Relaxed structures: CdMn2Br6

In a sheet of CdMn2Br6, one Br atom in 24 was replaced by S or Se. All runs used one cell of 36 atoms, in which the atoms and the in-plane lattice relaxed.

A sheet of CdMn2Br6, spin-polarized, relaxed in r2SCAN:
36
Lattice="-13.57 0 0 6.785 -11.752 0 0 0 16.0962" pbc="T T F"
Br -1.165 -9.734 6.522
Br 5.62 -9.734 6.522
Br -4.557 -7.894 6.522
Br 2.228 -7.894 6.522
Br -7.848 -5.876 6.522
Br -1.063 -5.876 6.522
Br -4.557 -3.858 6.522
Br 2.228 -3.858 6.522
Br -7.95 -2.018 6.522
Br -1.165 -2.018 6.522
Br -11.24 0 6.522
Br -4.455 0 6.522
Mn -3.393 -9.793 8.048
Mn 3.392 -9.793 8.048
Mn -6.785 -7.835 8.048
Mn 0 -7.835 8.048
Cd -3.392 -5.876 8.048
Cd 3.392 -5.876 8.048
Mn -6.785 -3.917 8.048
Mn 0 -3.917 8.048
Mn -10.177 -1.959 8.048
Mn -3.392 -1.959 8.048
Cd -6.785 0 8.048
Cd 0 0 8.048
Br -5.62 -9.734 9.574
Br 1.165 -9.734 9.574
Br -2.228 -7.894 9.574
Br 4.557 -7.894 9.574
Br -5.722 -5.876 9.574
Br 1.063 -5.876 9.574
Br -9.013 -3.858 9.574
Br -2.228 -3.858 9.574
Br -5.62 -2.018 9.574
Br 1.165 -2.018 9.574
Br -9.115 0 9.574
Br -2.33 0 9.574

A sheet of CdMn2Br6, spin-polarized, relaxed in r2SCAN+rVV10:
36
Lattice="-13.4589 0 0 6.7295 -11.6558 0 0 0 16.0962" pbc="T T F"
Br -1.156 -9.654 6.515
Br 5.574 -9.654 6.515
Br -4.52 -7.83 6.515
Br 2.209 -7.83 6.515
Br -7.783 -5.828 6.515
Br -1.053 -5.828 6.515
Br -4.52 -3.826 6.515
Br 2.209 -3.826 6.515
Br -7.885 -2.002 6.515
Br -1.156 -2.002 6.515
Br -11.148 0 6.515
Br -4.418 0 6.515
Mn -3.365 -9.713 8.048
Mn 3.365 -9.713 8.048
Mn -6.729 -7.771 8.048
Mn 0 -7.771 8.048
Cd -3.365 -5.828 8.048
Cd 3.365 -5.828 8.048
Mn -6.729 -3.885 8.048
Mn 0 -3.885 8.048
Mn -10.094 -1.943 8.048
Mn -3.365 -1.943 8.048
Cd -6.729 0 8.048
Cd 0 0 8.048
Br -5.574 -9.654 9.581
Br 1.156 -9.654 9.581
Br -2.209 -7.83 9.581
Br 4.52 -7.83 9.581
Br -5.676 -5.828 9.581
Br 1.053 -5.828 9.581
Br -8.939 -3.826 9.581
Br -2.209 -3.826 9.581
Br -5.574 -2.002 9.581
Br 1.156 -2.002 9.581
Br -9.041 0 9.581
Br -2.311 0 9.581

A sheet of CdMn2Br6, spin-polarized, relaxed in HISS:
36
Lattice="-13.634 0 0 6.817 -11.8074 0 0 0 16.0962" pbc="T T F"
Br -1.164 -9.792 6.535
Br 5.653 -9.792 6.535
Br -4.572 -7.919 6.535
Br 2.245 -7.919 6.535
Br -7.898 -5.904 6.535
Br -1.081 -5.904 6.535
Br -4.572 -3.888 6.535
Br 2.245 -3.888 6.535
Br -7.981 -2.015 6.535
Br -1.164 -2.015 6.535
Br -11.307 0 6.535
Br -4.49 0 6.535
Mn -3.409 -9.839 8.048
Mn 3.408 -9.839 8.048
Mn -6.817 -7.872 8.048
Mn 0 -7.872 8.048
Cd -3.408 -5.904 8.048
Cd 3.409 -5.904 8.048
Mn -6.817 -3.936 8.048
Mn 0 -3.936 8.048
Mn -10.225 -1.968 8.048
Mn -3.408 -1.968 8.048
Cd -6.817 0 8.048
Cd 0 0 8.048
Br -5.653 -9.792 9.561
Br 1.164 -9.792 9.561
Br -2.245 -7.919 9.561
Br 4.572 -7.919 9.561
Br -5.736 -5.904 9.561
Br 1.081 -5.904 9.561
Br -9.062 -3.888 9.561
Br -2.245 -3.888 9.561
Br -5.653 -2.015 9.561
Br 1.164 -2.015 9.561
Br -9.144 0 9.561
Br -2.327 0 9.561

S substituting for Br in a sheet of CdMn2Br6, 1 in 24, spin-polarized, relaxed in r2SCAN:
36
Lattice="-13.5064 0 0 6.7532 -11.6613 0 0 0 16.0962" pbc="T T F"
Br 5.543 -9.7 6.55
Br -1.159 -9.634 6.48
Br 2.211 -7.928 6.516
Br -4.549 -7.827 6.484
Br -7.821 -5.851 6.5
Br -1.067 -5.811 6.5
Br 2.204 -3.834 6.484
Br -4.542 -3.734 6.516
Br -7.913 -2.027 6.48
Br -1.21 -1.961 6.55
Br -11.212 0 6.514
S -4.304 0 6.865
Cd -6.627 0 7.924
Mn -3.353 -9.724 8.019
Mn -6.757 -7.799 8.019
Mn -0.01 -7.783 8.046
Cd 3.357 -5.858 8.004
Cd -3.396 -5.803 8.004
Mn -6.763 -3.878 8.046
Mn -0.004 -3.862 8.019
Mn -10.106 -1.937 8.019
Mn 3.319 -9.824 8.084
Mn -3.434 -1.837 8.084
Cd -0.009 0 8.113
Br 4.487 -7.922 9.53
Br -5.712 -5.852 9.549
Br 1.042 -5.809 9.549
Br -2.267 -3.74 9.53
Br -8.978 0 9.499
Br -5.558 -9.645 9.577
Br 1.157 -9.604 9.629
Br -2.233 -7.799 9.554
Br -8.986 -3.863 9.554
Br -5.596 -2.057 9.629
Br -12.311 -2.017 9.577
Br -2.246 0 9.736

S substituting for Br in a sheet of CdMn2Br6, 1 in 24, spin-polarized, relaxed in PBEsol:
36
Lattice="-13.2891 0 0 6.6445 -11.4835 0 0 0 16.0962" pbc="T T F"
Br -1.148 -9.476 6.487
Br 2.17 -7.812 6.527
Br -4.483 -7.722 6.494
Br -7.681 -5.759 6.512
Br -1.036 -5.725 6.512
Br 2.162 -3.761 6.494
Br -4.475 -3.672 6.527
Br -7.793 -2.007 6.487
Br -11.028 0 6.527
Br 5.443 -9.538 6.56
Br -1.202 -1.945 6.56
S -4.201 0 6.886
Cd -6.511 0 7.914
Mn -3.3 -9.578 8.019
Mn -6.646 -7.679 8.02
Mn -0.009 -7.667 8.048
Cd 3.302 -5.768 8.007
Cd -3.342 -5.716 8.007
Mn -6.653 -3.817 8.048
Mn -0.001 -3.804 8.02
Mn -9.945 -1.906 8.019
Mn 3.266 -9.665 8.072
Mn -3.379 -1.819 8.072
Cd -0.018 0 8.119
Br 4.418 -7.822 9.516
Br -2.194 -7.691 9.547
Br -5.635 -5.767 9.544
Br 1.01 -5.717 9.544
Br -8.838 -3.793 9.547
Br -2.226 -3.662 9.516
Br -8.836 0 9.483
Br -5.461 -9.487 9.569
Br 1.145 -9.444 9.616
Br -12.105 -1.997 9.569
Br -5.5 -2.04 9.616
Br -2.227 0 9.726

S substituting for Br in a sheet of CdMn2Br6, 1 in 24, spin-polarized, relaxed in r2SCAN+rVV10:
36
Lattice="-13.4049 0 0 6.7025 -11.57 0 0 0 16.0962" pbc="T T F"
Br -1.154 -9.56 6.473
Br 5.505 -9.62 6.541
Br 2.195 -7.867 6.511
Br -4.514 -7.765 6.479
Br -7.76 -5.801 6.494
Br -1.057 -5.769 6.494
Br 2.188 -3.805 6.479
Br -4.508 -3.703 6.511
Br -7.857 -2.01 6.473
Br -1.198 -1.95 6.541
Br -11.131 0 6.508
S -4.268 0 6.846
Cd -6.577 0 7.925
Mn -3.33 -9.649 8.021
Mn -6.705 -7.736 8.021
Mn -0.011 -7.725 8.047
Cd -3.37 -5.758 8.006
Cd 3.333 -5.812 8.006
Mn -6.713 -3.845 8.047
Mn -0.003 -3.834 8.021
Mn -10.032 -1.921 8.021
Mn 3.297 -9.743 8.077
Mn -3.406 -1.826 8.077
Cd -0.011 0 8.111
Br 4.455 -7.859 9.536
Br -2.248 -3.711 9.536
Br -8.912 0 9.508
Br -5.516 -9.569 9.585
Br 1.148 -9.534 9.633
Br -2.217 -7.738 9.564
Br -5.669 -5.804 9.558
Br 1.034 -5.766 9.558
Br -8.919 -3.832 9.564
Br -12.219 -2.001 9.585
Br -5.555 -2.036 9.633
Br -2.235 0 9.734

Se substituting for Br in a sheet of CdMn2Br6, 1 in 24, spin-polarized, relaxed in r2SCAN:
36
Lattice="-13.5314 0 0 6.7657 -11.6882 0 0 0 16.0962" pbc="T T F"
Br -1.185 -9.634 6.48
Br 2.218 -7.929 6.521
Br -4.559 -7.837 6.502
Br -7.834 -5.862 6.518
Br -1.068 -5.826 6.518
Br 2.206 -3.851 6.502
Br -4.547 -3.76 6.521
Br -7.951 -2.054 6.48
Br -11.233 0 6.521
Br 5.575 -9.704 6.554
Br -1.19 -1.984 6.554
Se -4.335 0 6.651
Cd -6.665 0 7.91
Mn -3.366 -9.743 8.026
Mn -6.764 -7.807 8.04
Cd 3.37 -5.863 8.027
Cd -3.396 -5.825 8.027
Mn 0.001 -3.882 8.04
Mn -10.131 -1.945 8.026
Mn 3.343 -9.81 8.075
Mn -0.013 -7.805 8.054
Mn -6.778 -3.883 8.054
Mn -3.423 -1.878 8.075
Cd -0.006 0 8.108
Br 4.507 -7.921 9.549
Br -2.259 -3.767 9.549
Br -8.996 0 9.496
Br -5.573 -9.672 9.584
Br 1.162 -9.637 9.612
Br -2.236 -7.825 9.57
Br -5.717 -5.856 9.562
Br 1.048 -5.832 9.562
Br -9.002 -3.863 9.57
Br -5.604 -2.051 9.612
Br -12.338 -2.016 9.584
Br -2.278 0 9.694

Se substituting for Br in a sheet of CdMn2Br6, 1 in 24, spin-polarized, relaxed in PBEsol:
36
Lattice="-13.3106 0 0 6.6553 -11.5098 0 0 0 16.0962" pbc="T T F"
Br -1.171 -9.476 6.49
Br 2.174 -7.809 6.532
Br -4.491 -7.734 6.51
Br -7.693 -5.771 6.53
Br -1.038 -5.739 6.53
Br 2.165 -3.776 6.51
Br -4.481 -3.701 6.532
Br -7.827 -2.034 6.49
Br -11.044 0 6.533
Br 5.475 -9.541 6.562
Br -1.18 -1.969 6.562
Se -4.22 0 6.683
Cd -6.541 0 7.901
Mn -3.31 -9.597 8.026
Mn -6.649 -7.688 8.038
Cd 3.312 -5.772 8.028
Cd -3.343 -5.738 8.028
Mn 0.006 -3.822 8.038
Mn -9.966 -1.913 8.026
Mn 3.283 -9.65 8.066
Mn -0.013 -7.687 8.058
Mn -6.668 -3.823 8.058
Mn -3.372 -1.86 8.066
Cd -0.018 0 8.11
Br 4.435 -7.825 9.532
Br -2.221 -3.685 9.532
Br -8.847 0 9.48
Br -5.474 -9.515 9.574
Br 1.149 -9.472 9.604
Br -2.197 -7.716 9.563
Br -5.641 -5.774 9.557
Br 1.014 -5.736 9.557
Br -8.853 -3.794 9.563
Br -12.129 -1.995 9.574
Br -5.507 -2.038 9.604
Br -2.259 0 9.683

Se substituting for Br in a sheet of CdMn2Br6, 1 in 24, spin-polarized, relaxed in r2SCAN+rVV10:
36
Lattice="-13.4278 0 0 6.7139 -11.5933 0 0 0 16.0962" pbc="T T F"
Br -1.179 -9.559 6.475
Br 5.536 -9.621 6.544
Br 2.2 -7.867 6.515
Br -4.523 -7.773 6.495
Br -7.772 -5.81 6.511
Br -1.058 -5.783 6.511
Br 2.191 -3.821 6.495
Br -4.514 -3.726 6.515
Br -7.893 -2.034 6.475
Br -1.178 -1.973 6.544
Br -11.149 0 6.514
Se -4.297 0 6.639
Cd -6.614 0 7.913
Mn -3.342 -9.664 8.029
Mn -6.711 -7.742 8.04
Cd -3.369 -5.777 8.028
Cd 3.345 -5.816 8.028
Mn 0.003 -3.852 8.04
Mn -10.056 -1.929 8.029
Mn 3.318 -9.727 8.071
Mn -0.014 -7.744 8.057
Mn -6.728 -3.849 8.057
Mn -3.396 -1.866 8.071
Cd -0.009 0 8.103
Br -8.929 0 9.507
Br -5.531 -9.594 9.591
Br 1.153 -9.563 9.619
Br 4.475 -7.856 9.555
Br -2.22 -7.762 9.58
Br -5.673 -5.807 9.571
Br 1.041 -5.787 9.571
Br -8.933 -3.831 9.58
Br -2.239 -3.737 9.555
Br -12.245 -2 9.591
Br -5.561 -2.03 9.619
Br -2.263 0 9.693
